Relaxed point defects in Ba2ZrO4 (I4/mmm)

Each is one defect in a periodic cell, named by the atoms that it adds and removes. Nearby atoms may have rearranged, and its site needn't be the most stable one. Unless it was free, the lattice is the bulk crystal's, which may come from another functional.

One O vacancy (Ba18O35Zr9, charge +2), relaxed in r2SCAN:
62
Lattice="-6.2941 -6.2941 -6.7369 -6.2941 6.2941 -6.7369 6.2941 -6.2941 -6.7369" pbc="T T T"
O -8.343 -4.24 -15.612
O -4.238 -4.239 -15.612
Ba -2.137 -10.44 -15.483
Ba -2.098 -6.298 -15.467
Ba -2.134 -2.153 -15.482
Ba -6.291 -2.112 -15.464
O -2.099 -8.391 -13.503
Zr 0.003 -8.394 -13.468
O -4.224 -6.297 -13.473
O -6.291 -4.229 -13.471
Zr -4.196 -4.203 -13.489
O -2.099 -4.204 -13.504
O -8.395 -2.105 -13.502
O -4.185 -2.104 -13.502
Zr -8.394 -0.003 -13.47
Zr -4.187 -0.003 -13.47
O 0.003 -10.556 -13.29
O 0.003 -2.039 -13.295
O -10.566 -0.003 -13.225
O -2.015 -0.004 -13.222
Ba -2.199 -10.383 -11.507
Ba -2.092 -6.298 -11.485
Ba -2.197 -2.213 -11.508
Ba -6.29 -2.086 -11.487
O 0.004 -8.332 -11.364
O 0.001 -4.259 -11.364
O -4.157 -4.167 -11.378
O -8.308 -0.002 -11.365
O -4.276 -0.001 -11.364
O -2.048 -2.061 -8.877
O 2.052 -2.059 -8.876
O -2.264 -6.299 -8.824
O 2.27 -6.297 -8.824
O -6.292 -2.239 -8.83
O -6.29 2.231 -8.831
Ba 0.005 -4.188 -8.728
Ba -4.152 -4.148 -8.745
Ba -4.19 -0.003 -8.73
Ba -4.152 4.141 -8.744
Ba 0.003 -0.002 -8.624
O 0.004 -6.298 -6.825
O -2.101 -4.196 -6.766
O 2.109 -4.196 -6.766
O -4.189 -2.098 -6.767
Zr -2.09 -2.097 -6.753
Zr 2.097 -2.097 -6.753
O -6.291 -0.004 -6.815
O -4.188 2.09 -6.766
Zr -2.09 2.091 -6.752
O 0.003 -2.071 -6.736
O -2.064 -0.003 -6.736
Zr -6.291 2.092 -6.732
Ba -4.087 -4.09 -4.771
Ba 0.004 -0.004 -4.792
Ba -4.089 4.083 -4.771
Ba 0.005 -4.215 -4.75
Ba -4.195 -0.004 -4.748
O -2.129 -2.133 -4.641
O 2.132 -2.132 -4.641
O -2.13 2.127 -4.641
O 0.002 -0.003 -2.156
Zr 0.003 -0.003 -0.218

One O vacancy (Ba18O35Zr9, charge +1, atomic moments summing to 0.3 μB), relaxed in r2SCAN:
62
Lattice="-6.2941 -6.2941 -6.7369 -6.2941 6.2941 -6.7369 6.2941 -6.2941 -6.7369" pbc="T T T"
O -8.376 -4.209 -15.594
O -4.204 -4.209 -15.595
Ba -2.128 -10.452 -15.472
Ba -2.101 -6.297 -15.463
Ba -6.291 -2.117 -15.462
Ba -2.128 -2.141 -15.472
O -2.096 -8.393 -13.484
O -4.205 -6.297 -13.469
O -6.291 -4.212 -13.469
Zr -4.193 -4.2 -13.477
O -2.096 -4.202 -13.486
O -8.391 -2.102 -13.486
O -4.19 -2.102 -13.487
O 0.003 -10.527 -13.384
O 0.003 -2.068 -13.387
O -10.527 -0.003 -13.339
O -2.056 -0.003 -13.339
Ba -2.088 -6.297 -11.485
Ba -2.152 -2.159 -11.506
Ba -6.29 -2.085 -11.486
O 0.003 -8.349 -11.363
O -4.173 -4.181 -11.367
O 0.002 -4.242 -11.364
O -8.329 -0.002 -11.364
O -4.254 -0.002 -11.364
O -2.082 -2.093 -8.859
O 2.088 -2.092 -8.858
O -2.2 -6.298 -8.839
O 2.205 -6.296 -8.84
O -6.292 -2.185 -8.842
O -6.29 2.178 -8.842
Ba -4.16 -4.159 -8.735
Ba 0.004 -4.183 -8.725
Ba -4.186 -0.003 -8.726
Ba -4.16 4.153 -8.735
Ba 0.003 -0.002 -8.638
O 0.003 -6.297 -6.806
O -6.291 -0.003 -6.799
Zr -2.096 -6.297 -6.742
Zr 2.103 -6.297 -6.743
O -2.096 -4.198 -6.75
O 2.104 -4.198 -6.75
Zr -6.291 -2.099 -6.736
O -4.192 -2.099 -6.749
Zr -2.094 -2.101 -6.74
O 0.003 -2.088 -6.734
Zr 2.101 -2.101 -6.74
O -2.082 -0.003 -6.733
Zr -6.291 2.093 -6.737
O -4.192 2.092 -6.747
Zr -2.095 2.095 -6.739
Ba -4.134 -4.143 -4.769
Ba 4.141 -4.144 -4.768
Ba 0.004 -0.005 -4.78
Ba -4.135 4.136 -4.768
Ba 0.004 -4.216 -4.749
Ba -4.199 -0.004 -4.749
O -2.114 -2.118 -4.63
O 2.118 -2.119 -4.629
O -2.115 2.113 -4.629
O 0.003 -0.003 -2.131
Zr 0.003 -0.003 -0.156

One Zr vacancy (Ba18O36Zr8, charge -4), loosely relaxed in r2SCAN:
62
Lattice="-6.2941 -6.2941 -6.7369 -6.2941 6.2941 -6.7369 6.2941 -6.2941 -6.7369" pbc="T T T"
O -6.295 -6.29 -17.726
O -8.353 -4.231 -15.584
O -4.236 -4.23 -15.582
Ba -2.118 -6.294 -15.46
Ba -6.293 -2.113 -15.463
Ba -1.902 -10.682 -15.374
Ba -1.906 -1.908 -15.376
O 0 -10.372 -13.471
O -2.1 -8.358 -13.475
O -4.149 -6.295 -13.475
O -6.295 -4.152 -13.474
Zr -4.167 -4.166 -13.473
O -2.101 -4.23 -13.472
O -8.368 -2.101 -13.478
O -4.221 -2.101 -13.471
O -6.295 0 -13.471
Zr -4.192 -0.001 -13.471
Ba -10.677 -1.9 -11.572
Ba -1.901 -1.901 -11.572
Ba -2.111 -6.295 -11.488
Ba -6.297 -2.121 -11.486
O -4.235 -4.234 -11.364
O -0.001 -8.354 -11.338
O 0.001 -4.235 -11.338
O -8.345 -0.004 -11.338
O -4.245 0.001 -11.335
O -2.049 -6.291 -8.874
O 2.055 -6.296 -8.872
O -6.288 -2.058 -8.874
O -6.297 2.057 -8.874
O -2.06 -2.064 -8.845
O 2.057 -2.065 -8.847
Ba -0.003 -4.18 -8.726
Ba -4.177 0.001 -8.72
Ba -4.39 -4.393 -8.638
Ba -0.001 -0.002 -8.562
Ba -4.393 4.394 -8.638
O -4.078 -6.295 -6.741
Zr -2.105 -6.294 -6.738
O 4.077 -6.295 -6.738
O -2.073 -4.194 -6.734
O 2.074 -4.195 -6.739
Zr -6.294 -2.104 -6.736
O -4.194 -2.065 -6.735
Zr -2.127 -2.129 -6.736
O 0.001 -2.145 -6.738
Zr 2.128 -2.13 -6.738
O -6.295 0 -6.74
O -2.144 0 -6.736
Zr -6.294 2.104 -6.738
O -4.194 2.064 -6.738
Zr -2.128 2.128 -6.738
O -6.293 4.077 -6.736
Ba 0.001 -0.002 -4.916
Ba -4.385 -4.402 -4.836
Ba 4.384 -4.394 -4.834
Ba -4.182 -0.001 -4.753
Ba 0.003 -4.177 -4.748
O -2.058 -2.057 -4.628
O 2.061 -2.062 -4.628
O -2.065 2.065 -4.627
O -0.005 0 -2.488

One interstitial O atom (Ba18O37Zr9, charge -2), loosely relaxed in r2SCAN:
64
Lattice="-6.2941 -6.2941 -6.7369 -6.2941 6.2941 -6.7369 6.2941 -6.2941 -6.7369" pbc="T T T"
O -6.257 -6.261 -18.121
O -4.171 -8.353 -15.61
O -4.108 -4.196 -15.61
Ba -6.293 -6.271 -15.481
Ba -2.099 -6.267 -15.458
Ba -6.292 -2.123 -15.481
Ba -2.098 -2.124 -15.462
O -6.319 -4.197 -13.676
O -0.034 -10.491 -13.489
O -2.097 -8.434 -13.515
O -4.19 -6.296 -13.479
O -0.005 -6.297 -13.477
Zr -4.215 -4.196 -13.471
O -4.189 -2.096 -13.477
O -0.005 -2.099 -13.477
O -2.098 -4.196 -13.378
O -8.393 -2.122 -13.334
O -4.649 -4.199 -11.467
O 0.457 -4.199 -11.465
Ba -10.473 -2.091 -11.507
Ba -6.309 -2.095 -11.507
O 0.036 -8.425 -11.385
Ba -2.097 -6.276 -11.424
Ba -2.093 -2.118 -11.421
O -4.233 0.029 -11.384
O -8.389 0.07 -11.38
O -2.098 -4.198 -10.131
O 2.12 -6.338 -8.872
O -6.318 -2.054 -8.873
O -6.384 2.096 -8.871
O -2.099 2.098 -8.897
O -2.099 -6.738 -8.789
Ba -4.183 -4.197 -8.83
Ba -0.018 -4.194 -8.831
O -2.099 -1.655 -8.787
Ba 4.199 -4.197 -8.736
Ba -4.2 0.024 -8.745
Ba -4.202 4.171 -8.746
O -2.096 -4.197 -6.875
O -4.171 2.096 -6.938
O -4.196 -6.282 -6.772
Zr -2.098 -6.312 -6.781
O 0.001 -6.28 -6.774
Zr 2.101 -6.292 -6.76
O 4.196 -6.255 -6.779
O 2.132 -4.196 -6.754
Zr -6.295 -2.101 -6.761
O -4.196 -2.113 -6.773
Zr -2.097 -2.081 -6.78
O 0.002 -2.113 -6.773
Zr 2.101 -2.1 -6.76
Zr -2.097 2.097 -6.751
Zr -6.274 2.097 -6.732
O -2.099 0.023 -6.597
Ba -4.169 -4.196 -4.801
Ba -0.021 -4.195 -4.798
Ba 4.196 -4.2 -4.784
Ba -4.177 -0.014 -4.77
Ba -0.015 -0.01 -4.769
O -2.097 -2.171 -4.641
O 2.065 -2.13 -4.648
O -2.101 2.097 -4.627
O -0.024 -0.046 -2.135
Zr -0.001 0.001 -0.023

One interstitial O atom (Ba18O37Zr9, charge -1, atomic moments summing to 0.8 μB), loosely relaxed in r2SCAN:
64
Lattice="-6.2941 -6.2941 -6.7369 -6.2941 6.2941 -6.7369 6.2941 -6.2941 -6.7369" pbc="T T T"
O -6.291 -6.269 -18.122
O -4.184 -8.386 -15.61
O -4.159 -4.196 -15.605
Ba -2.082 -10.492 -15.477
Ba -6.304 -6.269 -15.47
Ba -2.115 -6.274 -15.474
Ba -6.307 -2.118 -15.475
Ba -2.118 -2.128 -15.47
O -6.32 -4.193 -13.621
Zr -4.188 -8.393 -13.489
O -2.093 -8.43 -13.517
O -4.188 -6.3 -13.489
Zr -4.21 -4.198 -13.463
O -4.191 -2.096 -13.477
O -0.01 -2.097 -13.482
O -2.11 -4.198 -13.416
O -8.393 -2.115 -13.357
Ba -2.095 -10.49 -11.515
Ba -2.081 -6.373 -11.469
Ba -10.483 -2.086 -11.514
Ba -6.305 -2.094 -11.507
Ba -2.086 -2.007 -11.47
O 0.007 -8.421 -11.391
O -4.555 -4.211 -11.428
O 0.24 -4.226 -11.406
O -4.21 0.016 -11.383
O -8.398 0.062 -11.38
O -1.891 -4.198 -10.264
O 2.112 -6.315 -8.868
O -6.293 -2.088 -8.88
O -6.365 2.101 -8.868
O -2.144 2.094 -8.868
O -2.148 -6.661 -8.809
Ba -4.136 -4.192 -8.834
Ba 0.1 -4.198 -8.752
O -2.162 -1.738 -8.804
Ba -4.195 0.026 -8.736
Ba -4.194 4.178 -8.74
O -2.087 -4.196 -6.897
Zr -6.284 -6.286 -6.778
O -4.194 -6.277 -6.752
Zr -2.097 -6.309 -6.779
O 0.004 -6.281 -6.771
Zr 2.105 -6.294 -6.755
O 4.201 -6.259 -6.786
O -6.292 -4.198 -6.779
Zr -6.284 -2.107 -6.777
O -4.195 -2.109 -6.751
Zr -2.097 -2.08 -6.776
O 0.004 -2.108 -6.775
O -6.304 -0.005 -6.764
Zr -6.31 2.097 -6.767
O -4.207 2.104 -6.81
O 2.13 -4.198 -6.732
Zr -2.103 2.1 -6.733
O -2.096 0.019 -6.629
Ba -4.178 -4.193 -4.787
Ba -0.03 -4.196 -4.787
Ba -4.191 -0.008 -4.774
Ba -0.007 -0.005 -4.767
O -2.105 -2.162 -4.64
O 2.081 -2.118 -4.649
O -2.113 2.094 -4.62
O 0.004 -0.027 -2.137

One interstitial Ba atom (Ba19O36Zr9, charge +2), loosely relaxed in r2SCAN:
64
Lattice="-6.2941 -6.2941 -6.7369 -6.2941 6.2941 -6.7369 6.2941 -6.2941 -6.7369" pbc="T T T"
O -6.288 -6.248 -18.105
O -4.147 -8.388 -15.584
Ba -2.1 -6.286 -15.496
O -4.034 -4.195 -15.489
Ba -2.098 -2.107 -15.498
Ba -6.277 -6.256 -15.441
Ba -6.275 -2.136 -15.44
O -2.099 -8.464 -13.514
O -6.276 -4.196 -13.49
O -8.392 -2.084 -13.462
Zr -4.208 -0.014 -13.475
O -0.058 -10.492 -13.435
O -4.166 -6.303 -13.432
O -0.03 -6.304 -13.43
Zr -4.162 -4.197 -13.39
Zr -0.032 -4.197 -13.391
O -4.163 -2.091 -13.431
O -0.032 -2.091 -13.433
O -2.097 -4.2 -13.014
Ba -2.099 -6.806 -11.59
Ba -2.096 -1.584 -11.592
Ba -10.45 -2.089 -11.513
Ba -6.331 -2.088 -11.513
O -8.39 0.149 -11.461
O 0.004 -8.444 -11.368
O -4.198 0.049 -11.368
O -4.407 -4.197 -11.258
O 0.215 -4.194 -11.259
Ba -2.095 -4.199 -10.113
O -2.099 -6.5 -8.955
O -2.099 -1.893 -8.957
O 2.148 -6.297 -8.847
O -6.348 -2.094 -8.847
O -6.459 2.095 -8.752
O -2.097 2.098 -8.846
Ba 4.195 -4.195 -8.722
Ba -4.214 0.038 -8.705
Ba -4.215 4.157 -8.704
Ba -4.709 -4.197 -8.623
Ba 0.51 -4.196 -8.625
O -2.099 -4.197 -7.158
O -4.205 -6.261 -6.788
Zr -2.098 -6.269 -6.829
O 0.009 -6.26 -6.789
O 4.196 -6.224 -6.779
O -4.205 -2.135 -6.789
Zr -2.098 -2.125 -6.83
O 0.008 -2.135 -6.79
O -4.214 2.097 -6.754
O 2.156 -4.197 -6.699
Zr -6.282 -2.086 -6.738
Zr 2.085 -2.086 -6.739
O -2.098 -0.017 -6.726
Zr -2.098 2.097 -6.742
Zr -6.282 6.28 -6.739
Ba 4.197 -4.2 -4.755
Ba -4.155 -0.014 -4.776
Ba -0.037 -0.014 -4.777
Ba -4.174 -4.197 -4.729
Ba -0.02 -4.197 -4.73
O -2.097 -2.248 -4.725
O 2.094 -2.146 -4.631
O -2.098 2.096 -4.633
O -0.05 -0.005 -2.11

One interstitial Ba atom (Ba19O36Zr9, charge +1, atomic moments summing to 0.7 μB), loosely relaxed in r2SCAN:
64
Lattice="-6.2941 -6.2941 -6.7369 -6.2941 6.2941 -6.7369 6.2941 -6.2941 -6.7369" pbc="T T T"
O -6.281 -6.234 -18.1
O -4.129 -8.381 -15.59
Ba -2.098 -6.277 -15.493
O -4.023 -4.195 -15.498
Ba -2.097 -2.116 -15.493
Ba -6.284 -6.266 -15.437
Ba -6.282 -2.126 -15.437
O -2.098 -8.463 -13.507
O -6.281 -4.197 -13.512
Zr -4.204 -0.009 -13.476
O -0.065 -10.491 -13.441
O -4.167 -6.301 -13.437
O -0.028 -6.302 -13.433
Zr -4.165 -4.197 -13.389
Zr -0.031 -4.198 -13.387
O -8.392 -2.089 -13.433
O -4.168 -2.093 -13.434
O -0.028 -2.095 -13.434
O -2.098 -4.198 -12.99
Ba -2.099 -6.798 -11.589
Ba -2.097 -1.59 -11.592
Ba -10.464 -2.096 -11.517
Ba -6.32 -2.093 -11.518
O -8.39 0.173 -11.457
O 0.011 -8.454 -11.364
O -4.207 0.061 -11.363
O -4.464 -4.202 -11.285
O 0.264 -4.199 -11.282
Ba -2.105 -4.194 -10.105
O -2.1 -6.564 -8.933
O 2.166 -6.307 -8.852
O -6.362 -2.089 -8.852
O -2.098 -1.824 -8.932
O -6.468 2.095 -8.759
O -2.097 2.098 -8.849
Ba 4.194 -4.196 -8.724
Ba -4.208 0.027 -8.7
Ba -4.208 4.168 -8.699
Ba -4.704 -4.2 -8.626
Ba 0.516 -4.197 -8.622
O -2.097 -4.196 -7.199
O -4.203 -6.275 -6.788
Zr -2.098 -6.269 -6.833
O 0.008 -6.273 -6.79
O 4.197 -6.222 -6.772
O -4.204 -2.122 -6.79
Zr -2.098 -2.125 -6.833
O 0.008 -2.122 -6.788
O -4.21 2.096 -6.776
O 2.165 -4.196 -6.701
Zr -6.285 -2.091 -6.739
Zr 2.089 -2.09 -6.74
O -2.099 -0.01 -6.695
Zr -2.098 2.097 -6.739
Zr -6.285 6.284 -6.739
Ba 4.198 -4.198 -4.753
Ba -4.169 -0.008 -4.779
Ba -0.027 -0.009 -4.781
Ba -4.172 -4.199 -4.728
Ba -0.022 -4.198 -4.727
O -2.099 -2.272 -4.72
O 2.088 -2.157 -4.627
O -2.099 2.097 -4.627
O -0.066 -0.013 -2.116

One interstitial Zr atom (Ba18O36Zr10, charge +4), loosely relaxed in r2SCAN:
64
Lattice="-6.2941 -6.2941 -6.7369 -6.2941 6.2941 -6.7369 6.2941 -6.2941 -6.7369" pbc="T T T"
O -6.257 -6.234 -18.135
O -4.179 -8.368 -15.61
Ba -2.096 -10.489 -15.516
Ba -2.099 -6.363 -15.505
Ba -6.215 -6.248 -15.454
O -4.023 -4.196 -15.491
Ba -6.216 -2.143 -15.454
Ba -2.099 -2.028 -15.51
O -8.392 -2.066 -13.671
O -2.098 -8.503 -13.559
Zr -4.134 -4.198 -13.451
Zr -0.061 -4.197 -13.451
O -4.132 -6.299 -13.438
O -0.063 -6.299 -13.437
O -6.233 -4.196 -13.435
O -4.126 -2.096 -13.443
O -0.069 -2.095 -13.444
Zr -8.392 0.021 -13.406
O -2.098 -4.206 -12.898
Ba -2.098 -6.888 -11.607
Ba -2.095 -1.506 -11.606
Ba -6.296 -6.283 -11.513
Ba -6.29 -2.115 -11.51
O 0.034 -8.46 -11.397
O -8.392 -0.102 -11.424
O -4.232 0.058 -11.399
O -4.057 -4.186 -11.19
O -0.137 -4.184 -11.19
Zr -2.096 -4.191 -10.522
O -2.096 -5.701 -9.222
O -2.1 -2.685 -9.214
O 2.112 -6.32 -8.873
O -6.31 -2.074 -8.871
O -2.099 2.094 -8.885
O -6.469 2.097 -8.754
Ba -4.274 0.048 -8.718
Ba -4.273 4.149 -8.718
Ba -4.446 -4.198 -8.568
Ba 0.248 -4.196 -8.57
O -4.171 -6.325 -6.855
O -0.024 -6.325 -6.855
O -4.172 -2.072 -6.854
O -0.024 -2.072 -6.856
O -2.098 -0.036 -6.934
Zr -6.269 -6.284 -6.794
Zr 2.074 -6.284 -6.793
O 4.196 -6.185 -6.822
Zr -6.269 -2.111 -6.792
Zr 2.073 -2.111 -6.794
Zr -2.097 2.098 -6.797
O -6.274 -4.198 -6.734
O 2.079 -4.197 -6.735
Zr -2.098 -2.123 -6.674
O -4.256 2.097 -6.698
O -2.097 -4.199 -6.617
Ba 4.196 -4.199 -4.791
Ba -4.192 0.01 -4.777
Ba -4.199 4.179 -4.775
Ba -4.233 -4.198 -4.721
Ba 0.041 -4.198 -4.721
O 2.063 -2.162 -4.662
O -2.096 -2.003 -4.689
O -2.099 2.094 -4.707
O -0.014 -0.025 -2.136

O in place of one Ba atom (Ba17O37Zr9, charge -2), loosely relaxed in r2SCAN:
63
Lattice="-6.2941 -6.2941 -6.7369 -6.2941 6.2941 -6.7369 6.2941 -6.2941 -6.7369" pbc="T T T"
O -6.263 -5.53 -17.122
O -3.972 -8.578 -15.558
O -3.936 -3.983 -15.529
Ba -2.11 -2.121 -15.45
Ba -2.109 -10.474 -15.441
Ba -2.12 -6.305 -15.429
Ba -6.291 -2.138 -15.436
O -4.102 -6.303 -13.466
O -0.001 -6.303 -13.461
Zr -4.214 -4.23 -13.509
O 0 -10.531 -13.382
O -2.086 -8.435 -13.375
Zr 0 -8.413 -13.41
O -2.083 -4.185 -13.365
Zr -0.001 -4.204 -13.432
O -6.295 -4.111 -13.445
O -8.395 -2.094 -13.394
O -4.194 -2.095 -13.391
Zr -8.397 -0.01 -13.432
O -6.295 -0.022 -13.395
Zr -4.191 -0.011 -13.434
Ba -2.122 -6.317 -11.47
Ba -6.295 -2.151 -11.476
Ba -2.095 -2.106 -11.428
O -0.023 -0.293 -11.439
O 0.003 -8.315 -11.311
O -4.217 -4.225 -11.348
O -0.004 -4.183 -11.313
O -8.438 -0.007 -11.313
O -4.141 -0.005 -11.314
O -6.292 -6.263 -8.9
O -2.045 -6.312 -8.816
O 2.035 -6.313 -8.817
O -2.326 -2.289 -8.822
O -6.296 -2.123 -8.799
O -6.292 2.076 -8.816
O -2.364 2.307 -8.794
Ba -4.192 -4.192 -8.7
Ba 0.001 -4.209 -8.686
Ba -4.183 -0.011 -8.69
Ba -4.188 4.18 -8.712
O -4.202 -6.301 -6.764
O 4.199 -6.299 -6.789
Zr -2.077 -2.086 -6.776
Zr 2.08 -2.089 -6.774
Zr -2.083 2.067 -6.771
O -6.298 4.205 -6.754
O -2.078 -4.217 -6.687
O 2.077 -4.219 -6.685
O 0 -2.199 -6.728
O -2.192 -0.008 -6.731
O -4.207 -2.137 -6.643
O -4.214 2.113 -6.625
Ba 0.005 -0.008 -4.835
Ba 4.23 -4.27 -4.652
Ba -4.199 -4.244 -4.657
Ba 0 -4.168 -4.746
Ba -4.175 -0.021 -4.732
Ba -4.209 4.201 -4.685
O -2.048 -2.063 -4.621
O 2.048 -2.07 -4.62
O -2.074 2.067 -4.614
Zr 0 -0.011 -0.132

O in place of one Ba atom (Ba17O37Zr9, charge -4), loosely relaxed in r2SCAN:
63
Lattice="-6.2941 -6.2941 -6.7369 -6.2941 6.2941 -6.7369 6.2941 -6.2941 -6.7369" pbc="T T T"
Ba -8.254 -4.322 -18.074
Ba -4.372 -4.316 -18.005
O -3.095 -4.289 -15.832
O -5.628 -4.147 -15.779
Ba -1.949 -6.47 -15.481
Ba -1.989 -2.053 -15.489
Zr -4.403 -4.278 -14.226
O -4.279 -2.185 -13.762
O -4.159 -6.305 -13.684
Zr -0.047 -4.231 -13.466
O -8.411 -2.114 -13.522
O -2.142 -0.069 -13.525
Zr -4.215 -0.038 -13.473
O -0.066 -10.529 -13.424
O -2.112 -8.447 -13.439
Zr -0.008 -8.432 -13.412
O -2.089 -4.205 -13.397
O -10.52 -0.056 -13.409
Zr -8.439 -0.009 -13.378
O -6.317 0.029 -13.424
Zr -0.029 -0.05 -13.439
O -6.355 -4.212 -13.252
Ba -6.226 -6.234 -11.576
Ba -2.305 -6.157 -11.554
Ba -6.201 -2.266 -11.532
Ba -2.221 -2.261 -11.491
O -0.088 -8.357 -11.356
O -4.256 -8.26 -11.386
O -4.181 -0.244 -11.371
O -0.115 -0.089 -11.441
O -0.032 -4.213 -11.318
O -8.395 -0.225 -11.334
O -4.195 -4.229 -11.149
O -6.29 -6.289 -8.865
Ba -0.178 -8.132 -8.79
O -2.178 -6.212 -8.801
O 2.019 -6.168 -8.849
O 2.22 -2.442 -8.827
O -2.276 -2.343 -8.788
O -6.244 -2.171 -8.816
O -6.129 2.043 -8.838
O -2.536 2.17 -8.829
Ba -0.056 -4.168 -8.697
Ba 4.202 -4.245 -8.698
Ba -4.189 -0.041 -8.703
Ba -4.231 4.199 -8.706
Ba -4.222 -4.234 -8.614
Zr 2.075 -2.096 -6.789
O -2.223 -0.02 -6.772
Zr -2.083 2.062 -6.809
O -6.293 4.155 -6.783
O -0.003 -2.259 -6.73
Zr -2.094 -2.086 -6.731
O -6.272 -0.037 -6.741
O 2.112 -4.255 -6.559
O -4.213 -2.155 -6.592
O -4.23 2.099 -6.573
O -2.109 -4.228 -6.543
Ba -4.172 0.026 -4.766
Ba -0.034 -4.172 -4.734
Ba -4.243 4.142 -4.695
O -1.973 -1.955 -4.619
O -2.188 2.074 -4.61

O in place of one Ba atom (Ba17O37Zr9, charge -1, atomic moments summing to 0.9 μB), loosely relaxed in r2SCAN:
63
Lattice="-6.2941 -6.2941 -6.7369 -6.2941 6.2941 -6.7369 6.2941 -6.2941 -6.7369" pbc="T T T"
O -6.266 -5.639 -16.964
O -3.995 -8.58 -15.574
O -3.978 -4.007 -15.568
Ba -2.11 -6.298 -15.446
Ba -6.293 -2.132 -15.449
Ba -2.112 -2.12 -15.448
O -4.119 -6.3 -13.472
Zr -4.225 -4.236 -13.536
O -6.295 -4.114 -13.458
O -6.296 -0.013 -13.455
O -2.091 -8.421 -13.405
Zr -0.001 -8.398 -13.427
O -2.09 -4.187 -13.4
Zr -0.002 -4.203 -13.435
O -8.398 -2.098 -13.42
O -4.19 -2.096 -13.42
O -0.004 -2.069 -13.401
O -10.528 -0.002 -13.351
Zr -8.395 -0.01 -13.433
Zr -4.196 -0.009 -13.436
O -2.062 -0.003 -13.368
O 0 -10.538 -13.34
Ba -2.129 -6.301 -11.473
Ba -6.289 -2.136 -11.48
O -4.216 -4.218 -11.36
Ba -2.16 -2.179 -11.444
O 0.001 -8.33 -11.323
O -0.001 -4.227 -11.322
O -8.382 -0.004 -11.32
O -4.197 0 -11.323
O -0.008 -0.301 -11.196
O -6.288 -6.279 -8.865
O -2.154 -6.308 -8.809
O 2.146 -6.306 -8.811
O -2.296 -2.286 -8.839
O -6.297 -2.172 -8.806
O -6.293 2.129 -8.813
O -2.318 2.281 -8.831
Ba -4.174 -4.184 -8.71
Ba -0.002 -4.201 -8.704
Ba 4.175 -4.186 -8.708
Ba -4.188 -0.007 -8.712
Ba -4.185 4.173 -8.707
Zr -2.066 -2.07 -6.803
Zr 2.066 -2.072 -6.8
Zr -2.071 2.056 -6.798
O -2.099 -4.213 -6.692
O 2.098 -4.213 -6.693
O -0.001 -2.194 -6.727
O -4.204 -2.127 -6.671
O -6.295 -0.008 -6.747
O -2.178 -0.007 -6.738
O -4.207 2.106 -6.663
Ba -0.005 -0.009 -4.855
Ba 0.002 -4.174 -4.744
Ba -4.131 -4.136 -4.711
Ba 4.142 -4.142 -4.706
Ba -4.165 -0.011 -4.736
Ba -4.145 4.125 -4.71
O -2.082 -2.091 -4.628
O 2.078 -2.088 -4.627
O -2.082 2.078 -4.624
Zr 0.001 -0.005 -0.141

O in place of one Ba atom (Ba17O37Zr9, charge -3, atomic moments summing to 0.9 μB), loosely relaxed in r2SCAN:
63
Lattice="-6.2941 -6.2941 -6.7369 -6.2941 6.2941 -6.7369 6.2941 -6.2941 -6.7369" pbc="T T T"
Ba -4.316 -4.317 -18.09
O -3.27 -4.224 -15.693
O -5.36 -4.295 -15.612
Ba -2.027 -6.444 -15.47
Ba -6.425 -1.965 -15.472
Ba -2.037 -2.024 -15.498
Zr -4.282 -4.271 -13.803
O -4.114 -6.337 -13.554
O -4.247 -2.145 -13.631
O -0.031 -10.525 -13.476
Zr -0.044 -4.225 -13.467
O -8.425 -2.104 -13.483
O -10.521 -0.034 -13.48
Zr -4.217 -0.029 -13.464
Zr -0.023 -0.035 -13.478
O -2.107 -8.467 -13.412
Zr -0.007 -8.439 -13.424
O -0.012 -6.334 -13.44
O -2.103 -4.209 -13.352
Zr -8.443 -0.006 -13.416
O -6.326 0.001 -13.415
O -6.364 -4.147 -13.274
Ba -6.266 -6.273 -11.589
Ba -2.22 -6.251 -11.524
Ba -6.265 -2.199 -11.513
Ba -2.141 -2.169 -11.484
O -0.079 -0.055 -11.474
O -4.219 -4.232 -11.412
O -4.173 -0.177 -11.357
O -0.048 -8.442 -11.335
O -0.019 -4.187 -11.325
O -8.453 -0.129 -11.338
O -2.132 -6.246 -8.828
O 2.005 -6.241 -8.848
O 2.251 -2.384 -8.83
O -2.308 -2.343 -8.83
O -6.27 -2.14 -8.827
O -6.212 2.01 -8.839
O -2.425 2.217 -8.834
Ba -4.234 -4.238 -8.727
Ba -0.031 -4.188 -8.706
Ba 4.184 -4.238 -8.717
Ba -4.199 -0.017 -8.713
Ba -4.235 4.177 -8.721
O 4.157 -6.326 -6.801
Zr -2.104 -2.096 -6.774
Zr 2.065 -2.114 -6.784
O -2.219 -0.02 -6.77
Zr -2.102 2.061 -6.789
O -6.318 4.161 -6.805
O -0.017 -2.243 -6.745
O 2.09 -4.251 -6.602
O -2.125 -4.226 -6.61
O -4.22 -2.149 -6.636
O -4.243 2.097 -6.628
Ba -4.186 0.02 -4.76
Ba 4.275 -4.306 -4.662
Ba -0.044 -4.169 -4.744
Ba -4.259 4.157 -4.702
O -2.026 -2.005 -4.643
O 2.024 -2.042 -4.638
O -2.208 2.062 -4.616
O -0.008 0.003 -2.17
